Relaxed structures from a DFT study of gaseous Hf(NH3); name: amminehafnium

They can include metastable forms and fragments. An ion may have rearranged or come apart. Learned potentials proposed many of the starting structures.

The neutral form of Hf(NH3) (3 H, 1 Hf and 1 N atoms, triplet), relaxed in ωB97X-D3(BJ):
5
pbc="F F F"
Hf 0.602 -1.265 1.65
N -0.073 0.154 -0.201
H -0.989 0.568 -0.035
H -0.127 -0.373 -1.071
H 0.587 0.916 -0.343

The cation of Hf(NH3) (3 H, 1 Hf and 1 N atoms, charge +1, doublet), relaxed in ωB97X-D3(BJ):
5
pbc="F F F"
Hf 0.527 -1.216 1.555
N -0.044 0.127 -0.173
H -0.963 0.543 0.008
H -0.12 -0.361 -1.069
H 0.6 0.907 -0.321
